Relaxed surfaces of YB4 (P4/mbm)

Miller indices refer to the conventional cell with roughly a = 7.1 Å, c = 4.0 Å. A slab's termination, or an adsorbate's site, needn't be the most stable one. Unless it was free, the lattice is the bulk crystal's, which may come from another functional.

A (221) slab (128 B and 32 Y atoms), relaxed in RPBE:
160
Lattice="10.8014 0 0 1.3407 17.8675 0 0 0 23.8755" pbc="T T F"
B 3.095 15.086 7.86
B 2.393 16.427 7.864
B 5.377 2.86 8.325
Y 5.11 5.563 8.32
B 3.012 7.308 8.32
B 11.438 11.758 8.333
Y 11.217 14.522 8.3
B 9.065 16.253 8.343
B 3.76 3.145 8.382
B 2.349 5.806 8.384
B 9.823 12.068 8.379
B 8.404 14.748 8.379
B 4.349 1.63 8.697
B 9.811 2.362 8.723
B 1.419 7.146 8.684
B 10.398 10.541 8.677
B 5.076 11.238 8.718
B 7.471 16.079 8.693
Y 1.638 1.658 8.84
Y 10.708 4.889 8.844
Y 7.705 10.57 8.841
B 3.102 13.752 8.793
Y 5.997 13.83 8.835
B 1.295 17.18 8.803
B 7.82 4.939 8.868
B 6.11 8.146 8.859
B 6.747 3.534 8.969
B 2.622 4.249 8.99
B 4.344 8.052 8.971
B 1.998 12.408 9.006
B 8.675 13.172 8.968
B 10.363 17.019 9.012
B 5.114 9.625 9.138
B 9.794 0.755 9.183
B 8.479 3.282 9.151
B 3.754 12.144 9.175
Y 6.87 0.797 9.301
Y 2.153 9.701 9.288
B 10.996 7.698 9.741
B 10.182 9.223 9.741
B 4.162 0.332 9.791
B 6.306 16.666 9.793
Y 8.2 7.202 10.221
B 6.748 4.772 10.34
B 5.376 7.361 10.337
B 2.023 13.688 10.332
Y 3.529 16.171 10.29
B 11.432 16.319 10.335
B 0.059 0.049 10.393
B 8.495 4.499 10.411
B 6.132 8.961 10.4
B 3.777 13.426 10.382
B 1.809 3.822 10.543
B 7.876 12.745 10.525
B 7.389 3.141 10.671
B 4.382 8.804 10.662
B 2.667 12.058 10.668
B 10.45 17.772 10.676
B 3.036 0.824 11.018
Y 4.622 3.233 10.972
Y 2.919 6.473 10.97
B 10.802 6.516 11.006
B 9.1 9.733 11.007
Y 10.713 12.158 10.969
Y 8.972 15.43 10.974
B 6.09 15.458 11.021
B 5.611 5.828 11.139
B 11.688 14.77 11.126
B 1.28 0.69 11.295
B 9.719 5.139 11.308
B 7.353 9.61 11.295
B 4.995 14.08 11.282
B 2.025 2.304 11.361
B 0.671 4.849 11.358
B 8.102 11.226 11.352
B 6.75 13.79 11.353
Y 9.936 2.407 11.48
Y 5.2 11.327 11.468
B 8.013 0.375 11.947
B 7.182 1.948 11.949
B 3.266 9.303 11.926
B 2.435 10.876 11.928
Y 11.312 8.843 12.396
Y 6.588 17.792 12.408
B 2.346 0.025 12.524
B 9.776 6.401 12.518
B 8.422 8.947 12.515
B 5.038 15.329 12.522
B 3.094 1.641 12.58
B 0.729 6.112 12.567
B 9.167 10.561 12.58
B 6.793 15.038 12.593
B 4.837 5.423 12.736
B 10.901 14.349 12.75
B 1.347 1.518 12.868
B 10.447 4.735 12.87
Y 7.528 4.778 12.905
Y 5.825 8.017 12.904
B 7.411 10.427 12.858
Y 2.816 13.688 12.901
B 5.698 13.66 12.855
Y 11.876 16.961 12.906
B 6.065 2.447 13.213
B 3.058 8.11 13.205
B 1.338 11.346 13.199
B 9.121 17.06 13.207
B 8.639 7.429 13.332
B 3.913 16.373 13.351
B 4.315 2.29 13.475
B 5.072 3.89 13.538
B 3.699 6.479 13.535
B 1.952 6.752 13.464
B 10.388 11.202 13.482
B 11.158 12.8 13.54
B 9.765 15.43 13.543
B 8.011 15.692 13.493
Y 8.259 12.948 13.585
Y 2.247 4.049 13.654
B 0.265 2.028 14.134
B 10.253 3.552 14.135
B 6.285 10.919 14.085
B 5.482 12.453 14.083
Y 8.294 1.55 14.587
Y 3.578 10.454 14.574
B 5.333 1.626 14.738
B 1.968 7.969 14.725
B 11.455 10.496 14.692
B 8.034 16.974 14.701
B 6.103 3.199 14.904
B 7.825 7.002 14.886
B 3.7 7.717 14.906
B 1.425 12.099 14.863
B 3.113 15.947 14.907
B 9.79 16.71 14.87
Y 2.742 0.681 15.034
B 4.337 3.105 15.016
B 2.627 6.312 15.008
Y 10.54 6.362 15.031
Y 8.81 9.593 15.036
Y 5.791 15.288 15.04
B 10.493 11.939 15.073
B 8.686 15.366 15.083
B 5.372 0.013 15.157
B 10.85 0.71 15.199
B 9.029 4.104 15.192
B 11.438 8.889 15.152
B 6.098 9.621 15.179
B 4.317 13.04 15.183
B 8.098 5.445 15.492
B 6.687 8.106 15.494
B 2.723 12.866 15.532
B 3.384 14.37 15.496
B 1.965 17.051 15.496
B 11.151 17.36 15.542
B 7.435 3.943 15.555
Y 5.337 5.687 15.556
B 5.07 8.391 15.55
Y 11.372 14.597 15.576
B 9.395 12.692 16.011
B 8.693 14.032 16.016

A (221) slab with C added as an adsorbate (128 B, 1 C and 32 Y atoms), relaxed in RPBE with the first 94 atoms held:
161
Lattice="10.8014 0 0 1.3407 17.8675 0 0 0 23.8755" pbc="T T F"
B 3.095 15.086 6.61
B 2.393 16.427 6.614
Y 11.217 14.522 7.05
B 5.377 2.86 7.075
B 3.76 3.145 7.132
Y 5.11 5.563 7.07
B 2.349 5.806 7.134
B 3.012 7.308 7.07
B 11.438 11.758 7.083
B 9.823 12.068 7.129
B 8.404 14.748 7.129
B 9.065 16.253 7.093
B 4.349 1.63 7.447
B 1.419 7.146 7.434
B 10.398 10.541 7.427
B 7.471 16.079 7.443
B 9.811 2.362 7.473
B 5.076 11.238 7.468
B 3.102 13.752 7.543
Y 1.638 1.658 7.59
B 7.82 4.939 7.618
Y 10.708 4.889 7.594
B 6.11 8.146 7.609
Y 7.705 10.57 7.591
Y 5.997 13.83 7.585
B 1.295 17.18 7.553
B 6.747 3.534 7.719
B 2.622 4.249 7.74
B 4.344 8.052 7.721
B 8.675 13.172 7.718
B 1.998 12.408 7.756
B 10.363 17.019 7.762
B 9.794 0.755 7.933
B 8.479 3.282 7.901
B 5.114 9.625 7.888
B 3.754 12.144 7.925
Y 2.153 9.701 8.038
Y 6.87 0.797 8.051
B 4.162 0.332 8.541
B 10.996 7.698 8.491
B 10.182 9.223 8.491
B 6.306 16.666 8.543
Y 8.2 7.202 8.971
Y 3.529 16.171 9.04
B 0.059 0.049 9.143
B 6.748 4.772 9.09
B 5.376 7.361 9.087
B 3.777 13.426 9.132
B 2.023 13.688 9.082
B 11.432 16.319 9.085
B 8.495 4.499 9.161
B 6.132 8.961 9.15
B 1.809 3.822 9.293
B 7.876 12.745 9.275
B 7.389 3.141 9.421
B 4.382 8.804 9.412
B 2.667 12.058 9.418
B 10.45 17.772 9.426
Y 4.622 3.233 9.722
Y 2.919 6.473 9.72
Y 10.713 12.158 9.719
Y 8.972 15.43 9.724
B 3.036 0.824 9.768
B 10.802 6.516 9.756
B 9.1 9.733 9.757
B 6.09 15.458 9.771
B 5.611 5.828 9.889
B 11.688 14.77 9.876
B 1.28 0.69 10.045
B 7.353 9.61 10.045
B 4.995 14.08 10.032
B 2.025 2.304 10.111
B 0.671 4.849 10.108
B 9.719 5.139 10.058
B 8.102 11.226 10.102
B 6.75 13.79 10.103
Y 9.936 2.407 10.23
Y 5.2 11.327 10.218
B 8.013 0.375 10.697
B 7.182 1.948 10.699
B 3.266 9.303 10.676
B 2.435 10.876 10.678
Y 11.312 8.843 11.146
Y 6.588 17.792 11.158
B 2.346 0.025 11.274
B 3.094 1.641 11.33
B 0.729 6.112 11.317
B 9.776 6.401 11.268
B 8.422 8.947 11.265
B 9.167 10.561 11.33
B 6.793 15.038 11.343
B 5.038 15.329 11.272
B 4.837 5.423 11.486
B 10.901 14.349 11.5
B 1.333 1.495 11.609
B 10.426 4.734 11.609
Y 5.838 8.022 11.65
B 7.413 10.431 11.607
B 5.695 13.664 11.604
Y 7.544 4.783 11.653
Y 2.816 13.696 11.655
Y 11.878 16.96 11.66
B 6.024 2.464 12.002
B 3.059 8.071 11.991
B 1.346 11.342 11.952
B 9.115 17.068 11.962
B 8.653 7.439 12.086
B 3.902 16.365 12.092
B 5.105 3.924 12.248
Y 2.134 3.992 12.234
B 3.751 6.489 12.243
B 10.396 11.19 12.236
B 8 15.704 12.249
B 4.253 2.349 12.293
B 1.972 6.67 12.281
B 11.159 12.791 12.294
Y 8.262 12.95 12.336
B 9.754 15.436 12.3
B 6.294 10.934 12.83
B 5.48 12.461 12.83
B 0.234 2.001 12.854
B 10.231 3.535 12.855
Y 8.28 1.554 13.347
Y 3.58 10.447 13.341
B 11.478 10.477 13.446
B 2.007 7.897 13.541
B 8.016 16.999 13.457
B 5.282 1.69 13.555
B 1.431 12.089 13.616
B 3.1 15.938 13.646
B 9.772 16.718 13.63
B 6.085 3.251 13.674
B 2.903 6.054 13.749
B 7.872 7.03 13.652
B 3.75 7.681 13.66
Y 2.687 0.608 13.757
B 4.268 3.471 13.758
Y 10.484 6.362 13.753
Y 8.838 9.597 13.785
B 10.499 11.927 13.826
Y 5.778 15.297 13.786
B 8.67 15.376 13.839
B 5.356 0.057 13.932
B 10.832 0.701 13.943
B 9.048 4.105 13.94
B 0.689 8.864 13.927
B 6.122 9.652 13.933
B 4.313 13.033 13.932
C 3.333 4.631 14.237
B 8.136 5.452 14.245
B 6.727 8.145 14.244
B 3.371 14.365 14.241
B 1.94 17.037 14.246
B 7.451 3.966 14.3
Y 5.495 5.774 14.349
B 5.11 8.409 14.292
B 2.724 12.858 14.292
Y 11.366 14.593 14.325
B 11.133 17.354 14.303
B 9.403 12.694 14.758
B 8.697 14.034 14.764

A (221) slab with C added as an adsorbate (128 B, 1 C and 32 Y atoms), relaxed in RPBE with the first 94 atoms held:
161
Lattice="10.8014 0 0 1.3407 17.8675 0 0 0 23.8755" pbc="T T F"
B 3.095 15.086 6.61
B 2.393 16.427 6.614
Y 11.217 14.522 7.05
B 5.377 2.86 7.075
B 3.76 3.145 7.132
Y 5.11 5.563 7.07
B 2.349 5.806 7.134
B 3.012 7.308 7.07
B 11.438 11.758 7.083
B 9.823 12.068 7.129
B 8.404 14.748 7.129
B 9.065 16.253 7.093
B 4.349 1.63 7.447
B 1.419 7.146 7.434
B 10.398 10.541 7.427
B 7.471 16.079 7.443
B 9.811 2.362 7.473
B 5.076 11.238 7.468
B 3.102 13.752 7.543
Y 1.638 1.658 7.59
B 7.82 4.939 7.618
Y 10.708 4.889 7.594
B 6.11 8.146 7.609
Y 7.705 10.57 7.591
Y 5.997 13.83 7.585
B 1.295 17.18 7.553
B 6.747 3.534 7.719
B 2.622 4.249 7.74
B 4.344 8.052 7.721
B 8.675 13.172 7.718
B 1.998 12.408 7.756
B 10.363 17.019 7.762
B 9.794 0.755 7.933
B 8.479 3.282 7.901
B 5.114 9.625 7.888
B 3.754 12.144 7.925
Y 2.153 9.701 8.038
Y 6.87 0.797 8.051
B 4.162 0.332 8.541
B 10.996 7.698 8.491
B 10.182 9.223 8.491
B 6.306 16.666 8.543
Y 8.2 7.202 8.971
Y 3.529 16.171 9.04
B 0.059 0.049 9.143
B 6.748 4.772 9.09
B 5.376 7.361 9.087
B 3.777 13.426 9.132
B 2.023 13.688 9.082
B 11.432 16.319 9.085
B 8.495 4.499 9.161
B 6.132 8.961 9.15
B 1.809 3.822 9.293
B 7.876 12.745 9.275
B 7.389 3.141 9.421
B 4.382 8.804 9.412
B 2.667 12.058 9.418
B 10.45 17.772 9.426
Y 4.622 3.233 9.722
Y 2.919 6.473 9.72
Y 10.713 12.158 9.719
Y 8.972 15.43 9.724
B 3.036 0.824 9.768
B 10.802 6.516 9.756
B 9.1 9.733 9.757
B 6.09 15.458 9.771
B 5.611 5.828 9.889
B 11.688 14.77 9.876
B 1.28 0.69 10.045
B 7.353 9.61 10.045
B 4.995 14.08 10.032
B 2.025 2.304 10.111
B 0.671 4.849 10.108
B 9.719 5.139 10.058
B 8.102 11.226 10.102
B 6.75 13.79 10.103
Y 9.936 2.407 10.23
Y 5.2 11.327 10.218
B 8.013 0.375 10.697
B 7.182 1.948 10.699
B 3.266 9.303 10.676
B 2.435 10.876 10.678
Y 11.312 8.843 11.146
Y 6.588 17.792 11.158
B 2.346 0.025 11.274
B 3.094 1.641 11.33
B 0.729 6.112 11.317
B 9.776 6.401 11.268
B 8.422 8.947 11.265
B 9.167 10.561 11.33
B 6.793 15.038 11.343
B 5.038 15.329 11.272
B 4.837 5.423 11.486
B 10.901 14.349 11.5
B 1.348 1.52 11.617
B 10.449 4.734 11.618
B 7.414 10.431 11.608
B 5.703 13.661 11.605
Y 7.529 4.778 11.656
Y 5.822 8.015 11.652
Y 2.825 13.685 11.651
Y 11.882 16.968 11.656
B 6.064 2.445 11.961
B 3.058 8.111 11.954
B 1.336 11.354 11.956
B 9.125 17.055 11.963
B 8.639 7.429 12.082
B 3.915 16.375 12.094
B 4.317 2.287 12.222
B 1.951 6.754 12.213
B 10.391 11.201 12.23
B 8.012 15.695 12.24
B 5.073 3.888 12.29
B 3.697 6.48 12.286
B 11.145 12.819 12.307
Y 8.236 12.934 12.265
B 9.777 15.41 12.31
Y 2.25 4.052 12.405
B 0.264 2.029 12.88
B 10.25 3.552 12.883
B 6.312 10.93 12.857
B 5.504 12.465 12.851
Y 8.294 1.552 13.336
Y 3.578 10.453 13.326
B 5.339 1.616 13.477
B 1.965 7.978 13.468
B 11.453 10.507 13.462
B 8.04 16.968 13.467
B 7.818 6.995 13.632
B 1.43 12.102 13.625
B 3.096 15.939 13.644
B 9.795 16.713 13.632
B 6.101 3.193 13.659
B 3.694 7.72 13.659
Y 2.753 0.686 13.785
B 4.337 3.097 13.767
B 2.625 6.315 13.758
Y 10.54 6.36 13.781
Y 8.792 9.555 13.77
B 10.493 11.98 13.792
Y 5.761 15.302 13.774
B 8.722 15.343 13.802
B 5.37 0.001 13.913
B 10.849 0.713 13.937
B 9.027 4.102 13.94
B 11.44 8.9 13.909
B 6.097 9.619 13.93
B 4.316 13.037 13.928
B 8.095 5.441 14.24
B 6.675 8.094 14.238
B 3.375 14.369 14.246
B 1.964 17.053 14.246
B 7.434 3.939 14.306
Y 5.334 5.686 14.304
B 5.064 8.395 14.303
B 2.728 12.866 14.303
Y 11.501 14.669 14.289
B 11.156 17.364 14.308
B 9.451 12.497 14.934
B 8.562 14.188 14.94
C 8.568 13.108 15.861

A (221) slab with O added as an adsorbate (128 B, 1 O and 32 Y atoms), relaxed in RPBE with the first 82 atoms held:
161
Lattice="10.8014 0 0 1.3407 17.8675 0 0 0 23.8755" pbc="T T F"
B 3.096 15.085 6.609
B 2.393 16.425 6.614
B 5.377 2.86 7.076
B 3.761 3.145 7.132
Y 5.111 5.564 7.07
B 2.349 5.806 7.135
B 3.012 7.308 7.072
B 11.438 11.758 7.085
B 9.823 12.068 7.131
Y 11.218 14.521 7.051
B 8.404 14.748 7.13
B 9.065 16.252 7.093
B 4.349 1.629 7.446
B 1.418 7.146 7.435
B 10.398 10.54 7.428
B 7.471 16.078 7.442
B 9.811 2.362 7.473
B 5.076 11.238 7.469
B 3.102 13.751 7.543
Y 1.638 1.658 7.59
B 7.82 4.939 7.617
Y 10.709 4.89 7.594
B 6.11 8.146 7.61
Y 7.705 10.569 7.593
Y 5.996 13.829 7.586
B 1.295 17.179 7.552
B 6.747 3.535 7.719
B 2.623 4.249 7.74
B 4.344 8.052 7.722
B 8.676 13.172 7.719
B 1.998 12.408 7.757
B 10.363 17.019 7.761
B 9.794 0.755 7.932
B 8.479 3.282 7.9
B 5.115 9.625 7.889
B 3.754 12.144 7.925
Y 2.154 9.701 8.041
Y 6.87 0.797 8.052
B 4.162 0.331 8.54
B 10.995 7.698 8.491
B 10.182 9.223 8.492
B 6.305 16.665 8.542
Y 8.2 7.202 8.972
Y 3.529 16.17 9.04
B 0.059 0.049 9.142
B 6.748 4.772 9.09
B 5.376 7.361 9.088
B 3.777 13.426 9.132
B 2.023 13.688 9.082
B 11.432 16.318 9.084
B 8.495 4.499 9.161
B 6.133 8.961 9.151
B 1.809 3.822 9.293
B 7.876 12.745 9.276
B 7.389 3.141 9.42
B 4.382 8.804 9.413
B 2.667 12.059 9.419
B 10.451 17.772 9.425
Y 4.622 3.234 9.722
Y 2.92 6.473 9.721
Y 10.713 12.158 9.72
Y 8.972 15.429 9.724
B 3.036 0.824 9.767
B 10.802 6.516 9.756
B 9.1 9.733 9.758
B 6.09 15.458 9.77
B 5.611 5.828 9.889
B 11.688 14.77 9.875
B 1.28 0.69 10.044
B 7.353 9.61 10.046
B 4.995 14.08 10.032
B 2.025 2.304 10.11
B 0.671 4.85 10.108
B 9.719 5.139 10.058
B 8.102 11.226 10.102
B 6.75 13.79 10.103
Y 9.937 2.407 10.228
Y 5.2 11.327 10.218
B 8.013 0.375 10.696
B 7.182 1.948 10.698
B 3.266 9.303 10.677
B 2.435 10.876 10.68
Y 11.31 8.842 11.148
Y 6.573 17.781 11.127
B 2.346 0.026 11.276
B 3.093 1.636 11.339
B 0.73 6.11 11.318
B 9.777 6.401 11.268
B 8.422 8.948 11.268
B 9.164 10.562 11.331
B 5.037 15.327 11.272
B 6.789 15.04 11.351
B 4.844 5.416 11.488
B 10.895 14.355 11.502
B 1.351 1.518 11.618
B 10.45 4.735 11.618
B 7.409 10.428 11.608
B 5.695 13.661 11.604
Y 11.888 16.957 11.649
Y 7.535 4.784 11.652
Y 5.828 8.014 11.654
Y 2.81 13.689 11.651
B 1.333 11.348 11.948
B 6.071 2.415 11.976
B 3.061 8.107 11.954
B 9.1 17.082 11.969
B 8.639 7.43 12.085
B 3.915 16.374 12.102
B 4.321 2.278 12.237
B 1.955 6.75 12.213
B 10.383 11.206 12.232
B 5.077 3.879 12.295
B 3.702 6.471 12.289
B 11.151 12.802 12.292
Y 8.249 12.953 12.345
B 9.755 15.44 12.302
B 8.003 15.7 12.253
Y 2.251 4.044 12.416
B 6.285 10.924 12.837
B 5.48 12.456 12.835
B 0.274 2.031 12.886
B 10.257 3.553 12.882
Y 8.361 1.583 13.34
Y 3.571 10.451 13.322
B 11.449 10.494 13.438
B 8.06 16.979 13.449
B 5.349 1.649 13.489
B 1.97 7.969 13.473
B 7.826 7.008 13.64
B 1.42 12.092 13.611
B 3.074 15.921 13.62
B 9.79 16.718 13.628
B 6.108 3.198 13.667
B 3.701 7.718 13.655
Y 2.73 0.635 13.838
B 4.34 3.108 13.773
B 2.63 6.312 13.761
Y 10.544 6.367 13.781
Y 8.81 9.592 13.785
B 10.49 11.938 13.823
Y 5.727 15.286 13.843
B 8.69 15.373 13.841
B 0.063 0.706 13.948
B 9.033 4.116 13.933
B 11.44 8.889 13.898
B 6.096 9.626 13.928
B 4.309 13.035 13.938
B 5.449 0.052 14.097
B 8.099 5.449 14.238
B 6.683 8.109 14.243
B 3.352 14.357 14.235
B 1.948 17.031 14.229
B 7.439 3.948 14.307
Y 5.344 5.702 14.312
B 5.068 8.397 14.301
B 2.719 12.848 14.284
Y 11.368 14.586 14.326
B 11.148 17.37 14.291
B 9.395 12.694 14.765
B 8.705 14.039 14.773
O 5.775 17.343 14.89
